Relaxed structures from a DFT study of these cases:
- a 2-atom Ag cluster on Ru(0001), with a full layer of H in fcc hollows
- a single Ag adatom on Ru(0001), with a full layer of H in fcc hollows
- a 3-atom Ag cluster on Ru(0001), with a full layer of H in fcc hollows
- a 4-atom Ag cluster on Ru(0001), with a full layer of H in fcc hollows
- a 5-atom Ag cluster on Ru(0001), with a full layer of H in fcc hollows
- a 6-atom Ag cluster on Ru(0001), with a full layer of H in fcc hollows

They can include metastable forms and reference structures, such as a clean host or a free molecule. Learned potentials proposed many of the starting structures, and made any amorphous part.

A slab (Ag3H16Ru64), relaxed in r2SCAN+rVV10 with the first 32 atoms held:
83
Lattice="10.788 0 0 -5.394 9.3427 0 0 0 25.9" pbc="T T F"
Ru -0.002 1.559 2
Ru 2.695 1.559 2
Ru 5.392 1.559 2
Ru 8.089 1.559 2
Ru -1.35 3.894 2
Ru 1.347 3.894 2
Ru 4.044 3.894 2
Ru 6.741 3.894 2
Ru -2.699 6.23 2
Ru -0.002 6.23 2
Ru 2.695 6.23 2
Ru 5.392 6.23 2
Ru -4.047 8.566 2
Ru -1.35 8.566 2
Ru 1.347 8.566 2
Ru 4.044 8.566 2
Ru 1.347 0.78 4.126
Ru 4.044 0.78 4.126
Ru 6.741 0.78 4.126
Ru 9.438 0.78 4.126
Ru -0.002 3.116 4.126
Ru 2.695 3.116 4.126
Ru 5.392 3.116 4.126
Ru 8.089 3.116 4.126
Ru -1.35 5.452 4.126
Ru 1.347 5.452 4.126
Ru 4.044 5.452 4.126
Ru 6.741 5.452 4.126
Ru -2.699 7.787 4.126
Ru -0.002 7.787 4.126
Ru 2.695 7.787 4.126
Ru 5.392 7.787 4.126
Ru -0.001 1.565 6.24
Ru 2.694 1.558 6.223
Ru 5.392 1.561 6.221
Ru 8.091 1.558 6.223
Ru -1.347 3.895 6.236
Ru 1.343 3.895 6.236
Ru 4.046 3.893 6.221
Ru 6.738 3.893 6.221
Ru -2.697 6.233 6.236
Ru -0.002 6.23 6.227
Ru 2.693 6.233 6.236
Ru 5.392 6.232 6.223
Ru -4.043 8.563 6.24
Ru -1.351 8.563 6.236
Ru 1.348 8.563 6.236
Ru 4.039 8.563 6.24
Ru 1.409 0.816 8.34
Ru 4.052 0.791 8.334
Ru 6.734 0.791 8.334
Ru 9.376 0.816 8.34
Ru 2.709 3.117 8.334
Ru 5.393 3.116 8.342
Ru 8.076 3.117 8.334
Ru 4.05 5.439 8.334
Ru 6.735 5.439 8.334
Ru -1.343 5.455 8.338
Ru 1.34 5.455 8.338
Ru 5.393 7.716 8.34
Ru -0.001 7.779 8.338
Ru -0.001 3.138 8.37
Ru -2.679 7.776 8.37
Ru 2.677 7.776 8.37
H -0.001 0.002 9.053
H 5.392 0.014 9.367
H 4.051 2.341 9.383
H 6.734 2.341 9.383
H -1.383 2.438 9.426
H 1.38 2.437 9.425
H -0.001 4.666 9.398
H 2.706 4.667 9.367
H 5.393 4.665 9.383
H 8.079 4.667 9.367
H -3.976 6.93 9.425
H 3.974 6.929 9.426
H -1.356 7.012 9.398
H 1.353 7.012 9.398
H -2.595 9.323 9.425
H 2.592 9.323 9.426
Ag -0.003 1.586 10.817
Ag -4.024 8.551 10.817
Ag 4.02 8.551 10.817

A slab (Ag3H16Ru64), relaxed in r2SCAN+rVV10 with the first 32 atoms held:
83
Lattice="10.788 0 0 -5.394 9.3427 0 0 0 25.9" pbc="T T F"
Ru -0.002 1.559 2
Ru 2.695 1.559 2
Ru 5.392 1.559 2
Ru 8.089 1.559 2
Ru -1.35 3.894 2
Ru 1.347 3.894 2
Ru 4.044 3.894 2
Ru 6.741 3.894 2
Ru -2.699 6.23 2
Ru -0.002 6.23 2
Ru 2.695 6.23 2
Ru 5.392 6.23 2
Ru -4.047 8.566 2
Ru -1.35 8.566 2
Ru 1.347 8.566 2
Ru 4.044 8.566 2
Ru 1.347 0.78 4.126
Ru 4.044 0.78 4.126
Ru 6.741 0.78 4.126
Ru 9.438 0.78 4.126
Ru -0.002 3.116 4.126
Ru 2.695 3.116 4.126
Ru 5.392 3.116 4.126
Ru 8.089 3.116 4.126
Ru -1.35 5.452 4.126
Ru 1.347 5.452 4.126
Ru 4.044 5.452 4.126
Ru 6.741 5.452 4.126
Ru -2.699 7.787 4.126
Ru -0.002 7.787 4.126
Ru 2.695 7.787 4.126
Ru 5.392 7.787 4.126
Ru -0.001 1.558 6.228
Ru 2.696 1.558 6.234
Ru 5.391 1.562 6.23
Ru 8.09 1.56 6.221
Ru -1.352 3.896 6.236
Ru 1.348 3.894 6.227
Ru 4.045 3.897 6.238
Ru 6.739 3.895 6.232
Ru -2.7 6.231 6.232
Ru -0.002 6.229 6.221
Ru 2.696 6.231 6.235
Ru 5.393 6.23 6.233
Ru -4.049 8.563 6.238
Ru -1.353 8.565 6.23
Ru 1.348 8.565 6.243
Ru 4.043 8.565 6.235
Ru 1.333 0.791 8.337
Ru 4.035 0.786 8.326
Ru 6.76 0.789 8.34
Ru 9.441 0.781 8.338
Ru 0.002 3.114 8.341
Ru 2.68 3.123 8.337
Ru 8.101 3.119 8.336
Ru -1.347 5.44 8.336
Ru 1.347 5.449 8.338
Ru 4.043 5.458 8.345
Ru 6.739 5.453 8.34
Ru 0.001 7.766 8.34
Ru 2.707 7.781 8.347
Ru 5.386 7.784 8.345
Ru 5.396 3.122 8.363
Ru -2.702 7.781 8.364
H 0.124 9.273 9.344
H 8.088 0.005 9.379
H 10.782 0.006 9.378
H -1.346 2.34 9.377
H 1.348 2.337 9.39
H 4.015 2.403 9.39
H 6.759 2.365 9.433
H -2.692 4.669 9.377
H -0.001 4.668 9.377
H 2.69 4.674 9.378
H 5.393 4.663 9.387
H -4.038 7.013 9.387
H -1.367 6.978 9.432
H 1.343 7.008 9.379
H 4.045 7.008 9.395
H -2.771 9.335 9.391
Ag 5.396 1.601 10.824
Ag -1.397 8.549 10.825
Ag 4.64 0.437 13.078

A slab (Ag3H16Ru64), relaxed in RPBE with the first 32 atoms held:
83
Lattice="10.788 0 0 -5.394 9.3427 0 0 0 25.9" pbc="T T F"
Ru -0.002 1.559 2
Ru 2.695 1.559 2
Ru 5.392 1.559 2
Ru 8.089 1.559 2
Ru -1.35 3.894 2
Ru 1.347 3.894 2
Ru 4.044 3.894 2
Ru 6.741 3.894 2
Ru -2.699 6.23 2
Ru -0.002 6.23 2
Ru 2.695 6.23 2
Ru 5.392 6.23 2
Ru -4.047 8.566 2
Ru -1.35 8.566 2
Ru 1.347 8.566 2
Ru 4.044 8.566 2
Ru 1.347 0.78 4.126
Ru 4.044 0.78 4.126
Ru 6.741 0.78 4.126
Ru 9.438 0.78 4.126
Ru -0.002 3.116 4.126
Ru 2.695 3.116 4.126
Ru 5.392 3.116 4.126
Ru 8.089 3.116 4.126
Ru -1.35 5.452 4.126
Ru 1.347 5.452 4.126
Ru 4.044 5.452 4.126
Ru 6.741 5.452 4.126
Ru -2.699 7.787 4.126
Ru -0.002 7.787 4.126
Ru 2.695 7.787 4.126
Ru 5.392 7.787 4.126
Ru -0.002 1.558 6.296
Ru 2.693 1.555 6.267
Ru 5.392 1.559 6.283
Ru 8.091 1.555 6.267
Ru -1.351 3.894 6.28
Ru 1.348 3.894 6.28
Ru 4.046 3.898 6.267
Ru 6.738 3.898 6.267
Ru -2.699 6.23 6.296
Ru -0.002 6.231 6.28
Ru 2.696 6.23 6.296
Ru 5.392 6.228 6.287
Ru -4.045 8.567 6.286
Ru -1.355 8.566 6.267
Ru 1.351 8.566 6.267
Ru 4.042 8.567 6.286
Ru 4.048 0.783 8.425
Ru 6.736 0.783 8.425
Ru -0.002 3.135 8.436
Ru 2.695 3.116 8.42
Ru 5.392 3.111 8.425
Ru 8.09 3.116 8.42
Ru -1.333 5.442 8.436
Ru 1.33 5.442 8.436
Ru -0.002 7.786 8.42
Ru 5.392 7.787 8.403
Ru 1.353 0.786 8.458
Ru 9.431 0.786 8.458
Ru 4.042 5.443 8.458
Ru 6.743 5.443 8.458
Ru -2.69 7.79 8.458
Ru 2.687 7.79 8.458
H 5.392 0.011 9.481
H 1.369 2.346 9.483
H 4.051 2.333 9.481
H 6.733 2.333 9.481
H 9.415 2.345 9.483
H 2.7 4.649 9.483
H 8.085 4.649 9.483
H -0.002 4.673 9.515
H -1.332 7.024 9.483
H 1.329 7.024 9.483
H 2.736 0.025 9.559
H 8.049 0.025 9.559
H -0.002 0.439 9.6
H 5.392 4.626 9.559
H -3.67 6.791 9.6
H 3.667 6.791 9.6
Ag 5.392 6.179 11.029
Ag -4.002 8.592 11.029
Ag 3.999 8.592 11.029

A slab (Ag3H16Ru64), relaxed in PBEsol with the first 32 atoms held:
83
Lattice="10.788 0 0 -5.394 9.3427 0 0 0 25.9" pbc="T T F"
Ru -0.002 1.559 2
Ru 2.695 1.559 2
Ru 5.392 1.559 2
Ru 8.089 1.559 2
Ru -1.35 3.894 2
Ru 1.347 3.894 2
Ru 4.044 3.894 2
Ru 6.741 3.894 2
Ru -2.699 6.23 2
Ru -0.002 6.23 2
Ru 2.695 6.23 2
Ru 5.392 6.23 2
Ru -4.047 8.566 2
Ru -1.35 8.566 2
Ru 1.347 8.566 2
Ru 4.044 8.566 2
Ru 1.347 0.78 4.126
Ru 4.044 0.78 4.126
Ru 6.741 0.78 4.126
Ru 9.438 0.78 4.126
Ru -0.002 3.116 4.126
Ru 2.695 3.116 4.126
Ru 5.392 3.116 4.126
Ru 8.089 3.116 4.126
Ru -1.35 5.452 4.126
Ru 1.347 5.452 4.126
Ru 4.044 5.452 4.126
Ru 6.741 5.452 4.126
Ru -2.699 7.787 4.126
Ru -0.002 7.787 4.126
Ru 2.695 7.787 4.126
Ru 5.392 7.787 4.126
Ru -0.002 1.559 6.236
Ru 2.693 1.555 6.215
Ru 5.392 1.559 6.226
Ru 8.092 1.555 6.215
Ru -1.351 3.894 6.224
Ru 1.348 3.894 6.224
Ru 4.046 3.899 6.215
Ru 6.738 3.899 6.215
Ru -2.698 6.23 6.236
Ru -0.002 6.231 6.224
Ru 2.695 6.23 6.236
Ru 5.392 6.224 6.228
Ru -4.042 8.569 6.228
Ru -1.355 8.566 6.215
Ru 1.352 8.566 6.215
Ru 4.039 8.569 6.228
Ru 1.352 0.789 8.347
Ru 4.05 0.784 8.32
Ru 6.734 0.784 8.32
Ru 9.433 0.789 8.347
Ru -0.002 3.138 8.328
Ru 2.695 3.116 8.315
Ru 5.392 3.108 8.32
Ru 8.09 3.116 8.315
Ru -1.33 5.44 8.328
Ru 1.327 5.44 8.328
Ru 4.038 5.444 8.348
Ru 6.746 5.443 8.348
Ru -2.689 7.787 8.348
Ru -0.002 7.787 8.315
Ru 2.686 7.787 8.348
Ru 5.392 7.787 8.287
H 2.737 0.025 9.434
H 5.393 0.006 9.357
H 8.047 0.026 9.434
H 1.373 2.345 9.356
H 4.048 2.335 9.357
H 6.737 2.335 9.358
H 9.411 2.345 9.355
H 2.703 4.645 9.355
H 5.393 4.625 9.434
H 8.083 4.645 9.355
H -0.002 4.673 9.39
H -1.33 7.028 9.356
H 1.326 7.029 9.355
H -0.002 0.568 9.518
H -3.552 6.723 9.519
H 3.544 6.72 9.52
Ag 5.391 6.227 10.723
Ag -4.046 8.566 10.723
Ag 4.041 8.566 10.723

A slab (Ag3H16Ru64), relaxed in RPBE with the first 32 atoms held:
83
Lattice="10.788 0 0 -5.394 9.3427 0 0 0 25.9" pbc="T T F"
Ru -0.002 1.559 2
Ru 2.695 1.559 2
Ru 5.392 1.559 2
Ru 8.089 1.559 2
Ru -1.35 3.894 2
Ru 1.347 3.894 2
Ru 4.044 3.894 2
Ru 6.741 3.894 2
Ru -2.699 6.23 2
Ru -0.002 6.23 2
Ru 2.695 6.23 2
Ru 5.392 6.23 2
Ru -4.047 8.566 2
Ru -1.35 8.566 2
Ru 1.347 8.566 2
Ru 4.044 8.566 2
Ru 1.347 0.78 4.126
Ru 4.044 0.78 4.126
Ru 6.741 0.78 4.126
Ru 9.438 0.78 4.126
Ru -0.002 3.116 4.126
Ru 2.695 3.116 4.126
Ru 5.392 3.116 4.126
Ru 8.089 3.116 4.126
Ru -1.35 5.452 4.126
Ru 1.347 5.452 4.126
Ru 4.044 5.452 4.126
Ru 6.741 5.452 4.126
Ru -2.699 7.787 4.126
Ru -0.002 7.787 4.126
Ru 2.695 7.787 4.126
Ru 5.392 7.787 4.126
Ru 0 1.558 6.272
Ru 2.698 1.557 6.281
Ru 5.391 1.561 6.278
Ru 8.09 1.559 6.266
Ru -1.352 3.896 6.282
Ru 1.348 3.893 6.272
Ru 4.046 3.896 6.285
Ru 6.739 3.894 6.278
Ru -2.699 6.232 6.278
Ru -0.002 6.23 6.266
Ru 2.696 6.231 6.28
Ru 5.393 6.23 6.278
Ru -4.047 8.563 6.285
Ru -1.353 8.566 6.278
Ru 1.347 8.566 6.293
Ru 4.043 8.565 6.28
Ru 1.335 0.79 8.428
Ru 4.036 0.785 8.426
Ru 6.755 0.788 8.44
Ru 9.44 0.781 8.428
Ru 0.002 3.114 8.434
Ru 2.681 3.122 8.428
Ru 8.099 3.118 8.427
Ru -1.347 5.442 8.427
Ru 1.347 5.449 8.429
Ru 4.043 5.459 8.436
Ru 6.737 5.454 8.43
Ru -0.001 7.771 8.44
Ru 2.707 7.78 8.439
Ru 5.386 7.784 8.436
Ru 5.395 3.121 8.467
Ru -2.702 7.782 8.467
H 8.09 0.005 9.487
H 10.782 0.007 9.486
H -1.346 2.341 9.486
H 1.346 2.338 9.496
H 4.012 2.405 9.514
H -2.691 4.668 9.483
H -0.002 4.668 9.486
H 2.689 4.675 9.486
H 5.392 4.667 9.497
H -4.042 7.011 9.498
H 1.345 7.007 9.487
H 4.044 7.008 9.504
H -2.774 9.337 9.515
H 0.128 9.27 9.487
H 6.76 2.369 9.555
H -1.368 6.976 9.555
Ag 5.403 1.626 11.034
Ag -1.411 8.528 11.034
Ag 4.659 0.426 13.37

A slab (Ag3H16Ru64), relaxed in PBEsol with the first 32 atoms held:
83
Lattice="10.788 0 0 -5.394 9.3427 0 0 0 25.9" pbc="T T F"
Ru -0.002 1.559 2
Ru 2.695 1.559 2
Ru 5.392 1.559 2
Ru 8.089 1.559 2
Ru -1.35 3.894 2
Ru 1.347 3.894 2
Ru 4.044 3.894 2
Ru 6.741 3.894 2
Ru -2.699 6.23 2
Ru -0.002 6.23 2
Ru 2.695 6.23 2
Ru 5.392 6.23 2
Ru -4.047 8.566 2
Ru -1.35 8.566 2
Ru 1.347 8.566 2
Ru 4.044 8.566 2
Ru 1.347 0.78 4.126
Ru 4.044 0.78 4.126
Ru 6.741 0.78 4.126
Ru 9.438 0.78 4.126
Ru -0.002 3.116 4.126
Ru 2.695 3.116 4.126
Ru 5.392 3.116 4.126
Ru 8.089 3.116 4.126
Ru -1.35 5.452 4.126
Ru 1.347 5.452 4.126
Ru 4.044 5.452 4.126
Ru 6.741 5.452 4.126
Ru -2.699 7.787 4.126
Ru -0.002 7.787 4.126
Ru 2.695 7.787 4.126
Ru 5.392 7.787 4.126
Ru 0 1.558 6.216
Ru 2.697 1.558 6.225
Ru 5.391 1.562 6.222
Ru 8.09 1.56 6.212
Ru -1.352 3.896 6.224
Ru 1.348 3.893 6.216
Ru 4.046 3.896 6.229
Ru 6.739 3.895 6.223
Ru -2.7 6.231 6.223
Ru -0.002 6.229 6.212
Ru 2.696 6.231 6.225
Ru 5.393 6.23 6.224
Ru -4.048 8.563 6.229
Ru -1.353 8.565 6.222
Ru 1.348 8.565 6.235
Ru 4.043 8.564 6.225
Ru 1.333 0.791 8.323
Ru 4.033 0.786 8.317
Ru 6.76 0.79 8.329
Ru 9.441 0.781 8.322
Ru 0.002 3.114 8.326
Ru 2.679 3.123 8.323
Ru 8.101 3.119 8.322
Ru -1.347 5.439 8.323
Ru 1.347 5.449 8.323
Ru 4.043 5.46 8.331
Ru 6.737 5.454 8.326
Ru -0.001 7.766 8.329
Ru 2.708 7.78 8.333
Ru 5.385 7.784 8.331
Ru 5.396 3.122 8.353
Ru -2.702 7.781 8.354
H 0.139 9.264 9.35
H 8.09 0.004 9.362
H 10.781 0.006 9.361
H -1.345 2.34 9.36
H 1.345 2.339 9.373
H 4.007 2.409 9.386
H 6.766 2.372 9.427
H -2.692 4.669 9.36
H -0.001 4.667 9.361
H 2.69 4.675 9.361
H 5.392 4.666 9.371
H -4.041 7.013 9.371
H -1.369 6.969 9.427
H 1.345 7.007 9.362
H 4.044 7.008 9.38
H -2.78 9.339 9.387
Ag 5.389 1.594 10.766
Ag -1.388 8.555 10.766
Ag 4.659 0.426 13.011

A slab (Ag4H16Ru64), relaxed in r2SCAN+rVV10 with the first 32 atoms held:
84
Lattice="10.788 0 0 -5.394 9.3427 0 0 0 25.9" pbc="T T F"
Ru -0.002 1.559 2
Ru 2.695 1.559 2
Ru 5.392 1.559 2
Ru 8.089 1.559 2
Ru -1.35 3.894 2
Ru 1.347 3.894 2
Ru 4.044 3.894 2
Ru 6.741 3.894 2
Ru -2.699 6.23 2
Ru -0.002 6.23 2
Ru 2.695 6.23 2
Ru 5.392 6.23 2
Ru -4.047 8.566 2
Ru -1.35 8.566 2
Ru 1.347 8.566 2
Ru 4.044 8.566 2
Ru 1.347 0.78 4.126
Ru 4.044 0.78 4.126
Ru 6.741 0.78 4.126
Ru 9.438 0.78 4.126
Ru -0.002 3.116 4.126
Ru 2.695 3.116 4.126
Ru 5.392 3.116 4.126
Ru 8.089 3.116 4.126
Ru -1.35 5.452 4.126
Ru 1.347 5.452 4.126
Ru 4.044 5.452 4.126
Ru 6.741 5.452 4.126
Ru -2.699 7.787 4.126
Ru -0.002 7.787 4.126
Ru 2.695 7.787 4.126
Ru 5.392 7.787 4.126
Ru -0.002 1.556 6.236
Ru 2.696 1.558 6.246
Ru 5.39 1.553 6.243
Ru 8.095 1.555 6.242
Ru -1.352 3.895 6.217
Ru 1.35 3.896 6.223
Ru 4.041 3.896 6.209
Ru 6.745 3.899 6.243
Ru -2.7 6.227 6.225
Ru 0 6.229 6.232
Ru 2.696 6.227 6.223
Ru 5.394 6.23 6.246
Ru -4.047 8.566 6.229
Ru -1.348 8.568 6.225
Ru 1.345 8.568 6.217
Ru 4.046 8.567 6.237
Ru 6.739 0.724 8.347
Ru 1.338 0.763 8.339
Ru 0.001 3.128 8.328
Ru 5.357 3.136 8.299
Ru 8.138 3.145 8.347
Ru -1.341 5.453 8.335
Ru 1.34 5.456 8.339
Ru -2.703 7.79 8.33
Ru 0.002 7.778 8.335
Ru 2.686 7.779 8.328
Ru 5.403 7.804 8.339
Ru 4.035 0.766 8.372
Ru 9.46 0.768 8.372
Ru 2.694 3.12 8.356
Ru 4.04 5.451 8.356
Ru 6.749 5.466 8.372
H 6.747 2.334 9.129
H 10.778 0.007 9.413
H -1.254 2.327 9.42
H 1.341 2.361 9.359
H -2.674 4.728 9.446
H 0.004 4.681 9.384
H 2.642 4.704 9.438
H -4.024 7.007 9.386
H -1.342 7.004 9.366
H 1.343 7 9.385
H 4.021 7.002 9.359
H -2.686 9.325 9.385
H -0.037 9.296 9.446
H 2.752 9.266 9.42
H 3.694 2.111 9.505
H 5.414 5.087 9.504
Ag 8.13 1.535 10.817
Ag 4.019 3.91 10.791
Ag 5.368 1.526 10.858
Ag 6.759 3.932 10.859

A slab (Ag4H16Ru64), relaxed in r2SCAN+rVV10 with the first 32 atoms held:
84
Lattice="10.788 0 0 -5.394 9.3427 0 0 0 25.9" pbc="T T F"
Ru -0.002 1.559 2
Ru 2.695 1.559 2
Ru 5.392 1.559 2
Ru 8.089 1.559 2
Ru -1.35 3.894 2
Ru 1.347 3.894 2
Ru 4.044 3.894 2
Ru 6.741 3.894 2
Ru -2.699 6.23 2
Ru -0.002 6.23 2
Ru 2.695 6.23 2
Ru 5.392 6.23 2
Ru -4.047 8.566 2
Ru -1.35 8.566 2
Ru 1.347 8.566 2
Ru 4.044 8.566 2
Ru 1.347 0.78 4.126
Ru 4.044 0.78 4.126
Ru 6.741 0.78 4.126
Ru 9.438 0.78 4.126
Ru -0.002 3.116 4.126
Ru 2.695 3.116 4.126
Ru 5.392 3.116 4.126
Ru 8.089 3.116 4.126
Ru -1.35 5.452 4.126
Ru 1.347 5.452 4.126
Ru 4.044 5.452 4.126
Ru 6.741 5.452 4.126
Ru -2.699 7.787 4.126
Ru -0.002 7.787 4.126
Ru 2.695 7.787 4.126
Ru 5.392 7.787 4.126
Ru -0.003 1.557 6.236
Ru 2.696 1.558 6.245
Ru 5.39 1.555 6.242
Ru 8.094 1.556 6.241
Ru -1.353 3.895 6.218
Ru 1.348 3.896 6.221
Ru 4.041 3.896 6.21
Ru 6.743 3.898 6.242
Ru -2.7 6.228 6.224
Ru -0.001 6.23 6.232
Ru 2.695 6.228 6.221
Ru 5.394 6.231 6.246
Ru -4.048 8.566 6.229
Ru -1.349 8.568 6.224
Ru 1.345 8.568 6.218
Ru 4.045 8.568 6.236
Ru 1.338 0.766 8.341
Ru 0.002 3.128 8.33
Ru 5.355 3.137 8.308
Ru -1.342 5.455 8.335
Ru 1.338 5.456 8.339
Ru -2.703 7.79 8.332
Ru -0.001 7.779 8.335
Ru 2.687 7.778 8.33
Ru 5.4 7.802 8.341
Ru 6.738 0.727 8.35
Ru 4.034 0.763 8.367
Ru 9.458 0.768 8.37
Ru 2.686 3.122 8.353
Ru 8.133 3.145 8.35
Ru 4.034 5.456 8.354
Ru 6.75 5.468 8.367
H 6.746 2.334 9.142
H 10.778 0.007 9.412
H -1.263 2.333 9.419
H 1.344 2.355 9.367
H -2.676 4.723 9.446
H 0.001 4.683 9.385
H 2.643 4.703 9.439
H -4.033 7.007 9.388
H -1.343 7.005 9.369
H 1.34 7.001 9.384
H 4.026 7.002 9.367
H -2.69 9.333 9.389
H -0.033 9.299 9.446
H 2.742 9.271 9.419
H 3.777 2.16 9.466
H 5.413 5.008 9.473
Ag 8.134 1.534 10.822
Ag 4.012 3.914 10.805
Ag 5.371 1.526 10.868
Ag 6.76 3.931 10.868

A slab (Ag4H16Ru64), relaxed in r2SCAN+rVV10 with the first 32 atoms held:
84
Lattice="10.788 0 0 -5.394 9.3427 0 0 0 25.9" pbc="T T F"
Ru -0.002 1.559 2
Ru 2.695 1.559 2
Ru 5.392 1.559 2
Ru 8.089 1.559 2
Ru -1.35 3.894 2
Ru 1.347 3.894 2
Ru 4.044 3.894 2
Ru 6.741 3.894 2
Ru -2.699 6.23 2
Ru -0.002 6.23 2
Ru 2.695 6.23 2
Ru 5.392 6.23 2
Ru -4.047 8.566 2
Ru -1.35 8.566 2
Ru 1.347 8.566 2
Ru 4.044 8.566 2
Ru 1.347 0.78 4.126
Ru 4.044 0.78 4.126
Ru 6.741 0.78 4.126
Ru 9.438 0.78 4.126
Ru -0.002 3.116 4.126
Ru 2.695 3.116 4.126
Ru 5.392 3.116 4.126
Ru 8.089 3.116 4.126
Ru -1.35 5.452 4.126
Ru 1.347 5.452 4.126
Ru 4.044 5.452 4.126
Ru 6.741 5.452 4.126
Ru -2.699 7.787 4.126
Ru -0.002 7.787 4.126
Ru 2.695 7.787 4.126
Ru 5.392 7.787 4.126
Ru -0.002 1.564 6.237
Ru 2.694 1.56 6.231
Ru 5.389 1.563 6.237
Ru 8.088 1.557 6.214
Ru -1.347 3.893 6.237
Ru 1.343 3.892 6.237
Ru 4.044 3.893 6.237
Ru 6.734 3.893 6.237
Ru -2.7 6.237 6.238
Ru -0.001 6.233 6.214
Ru 2.694 6.23 6.226
Ru 5.388 6.233 6.214
Ru -4.045 8.567 6.237
Ru -1.356 8.566 6.237
Ru 1.344 8.567 6.226
Ru 4.043 8.567 6.226
Ru 1.351 0.785 8.34
Ru 4.035 0.785 8.34
Ru 6.743 0.764 8.334
Ru 9.431 0.764 8.333
Ru 2.693 3.11 8.34
Ru 8.087 3.075 8.33
Ru -1.316 5.474 8.33
Ru 1.357 5.466 8.333
Ru 4.029 5.466 8.334
Ru 6.702 5.474 8.329
Ru 0.013 7.793 8.333
Ru 2.693 7.789 8.343
Ru 5.373 7.793 8.334
Ru 0.011 3.109 8.377
Ru 5.374 3.108 8.377
Ru -2.701 7.807 8.377
H 8.087 4.674 9.187
H 1.336 2.344 9.402
H 4.05 2.344 9.402
H 6.705 2.279 9.419
H 9.47 2.279 9.419
H 0.066 4.674 9.419
H 2.693 4.687 9.372
H 5.321 4.675 9.418
H 1.351 7.013 9.387
H 4.035 7.014 9.387
H -1.317 7.069 9.418
H 6.704 7.069 9.418
H -2.701 9.336 9.402
H 0.007 9.339 9.372
H 2.693 9.339 9.387
H 5.379 9.339 9.372
Ag -1.283 3.856 10.818
Ag 6.669 3.856 10.818
Ag -2.701 6.311 10.818
Ag 8.087 4.674 12.975

A slab (Ag4H16Ru64), relaxed in r2SCAN+rVV10 with the first 32 atoms held:
84
Lattice="10.788 0 0 -5.394 9.3427 0 0 0 25.9" pbc="T T F"
Ru -0.002 1.559 2
Ru 2.695 1.559 2
Ru 5.392 1.559 2
Ru 8.089 1.559 2
Ru -1.35 3.894 2
Ru 1.347 3.894 2
Ru 4.044 3.894 2
Ru 6.741 3.894 2
Ru -2.699 6.23 2
Ru -0.002 6.23 2
Ru 2.695 6.23 2
Ru 5.392 6.23 2
Ru -4.047 8.566 2
Ru -1.35 8.566 2
Ru 1.347 8.566 2
Ru 4.044 8.566 2
Ru 1.347 0.78 4.126
Ru 4.044 0.78 4.126
Ru 6.741 0.78 4.126
Ru 9.438 0.78 4.126
Ru -0.002 3.116 4.126
Ru 2.695 3.116 4.126
Ru 5.392 3.116 4.126
Ru 8.089 3.116 4.126
Ru -1.35 5.452 4.126
Ru 1.347 5.452 4.126
Ru 4.044 5.452 4.126
Ru 6.741 5.452 4.126
Ru -2.699 7.787 4.126
Ru -0.002 7.787 4.126
Ru 2.695 7.787 4.126
Ru 5.392 7.787 4.126
Ru 0.001 1.558 6.248
Ru 2.695 1.558 6.234
Ru 5.39 1.558 6.248
Ru 8.089 1.557 6.229
Ru -1.349 3.896 6.229
Ru 1.346 3.895 6.222
Ru 4.044 3.895 6.222
Ru 6.739 3.895 6.229
Ru -2.699 6.233 6.248
Ru -0.002 6.23 6.222
Ru 2.695 6.23 6.236
Ru 5.392 6.23 6.222
Ru -4.046 8.566 6.234
Ru -1.351 8.566 6.234
Ru 1.347 8.566 6.222
Ru 4.043 8.566 6.222
Ru 1.365 0.77 8.346
Ru 4.027 0.77 8.346
Ru 2.696 3.114 8.333
Ru 8.09 3.115 8.288
Ru 1.356 5.456 8.335
Ru 4.035 5.457 8.336
Ru -2.698 7.807 8.346
Ru -0.002 7.788 8.333
Ru 2.696 7.777 8.335
Ru 5.394 7.788 8.333
Ru 6.743 0.759 8.357
Ru 9.438 0.759 8.357
Ru 0.017 3.127 8.357
Ru 5.375 3.127 8.357
Ru -1.331 5.461 8.357
Ru 6.723 5.461 8.357
H 2.696 0.002 9.412
H -1.144 2.218 9.405
H 6.535 2.218 9.406
H 1.346 2.346 9.379
H 4.045 2.345 9.379
H 2.695 4.684 9.375
H -2.699 4.91 9.405
H -1.343 7.004 9.379
H 1.357 7.003 9.375
H 4.034 7.003 9.376
H 6.735 7.004 9.379
H 0.006 9.341 9.379
H 5.385 9.34 9.379
H 0.049 4.703 9.451
H 5.342 4.702 9.451
H 2.695 9.286 9.451
Ag 8.09 1.484 10.803
Ag -1.284 3.93 10.803
Ag 6.678 3.931 10.802
Ag 8.091 3.115 12.969
